Relaxed crystal structures

CsSmS2 (R-3m), relaxed in r2SCAN+rVV10:
{"group": "R-3m", "cell": {"a": 4.146, "c": 24.129}, "sites": [["Cs", "3a", 0, 0, 0], ["Sm", "3b", 0, 0, 0.5], ["S", "6c", 0, 0, 0.2288]]}

RbSmS2 (R-3m), relaxed in r2SCAN+rVV10:
{"group": "R-3m", "cell": {"a": 4.132, "c": 22.868}, "sites": [["Rb", "3a", 0, 0, 0], ["Sm", "3b", 0, 0, 0.5], ["S", "6c", 0, 0, 0.2326]]}

CsSmSe2 (R-3m), relaxed in r2SCAN+rVV10:
{"group": "R-3m", "cell": {"a": 4.29, "c": 25.001}, "sites": [["Cs", "3a", 0, 0, 0], ["Sm", "3b", 0, 0, 0.5], ["Se", "6c", 0, 0, 0.23]]}
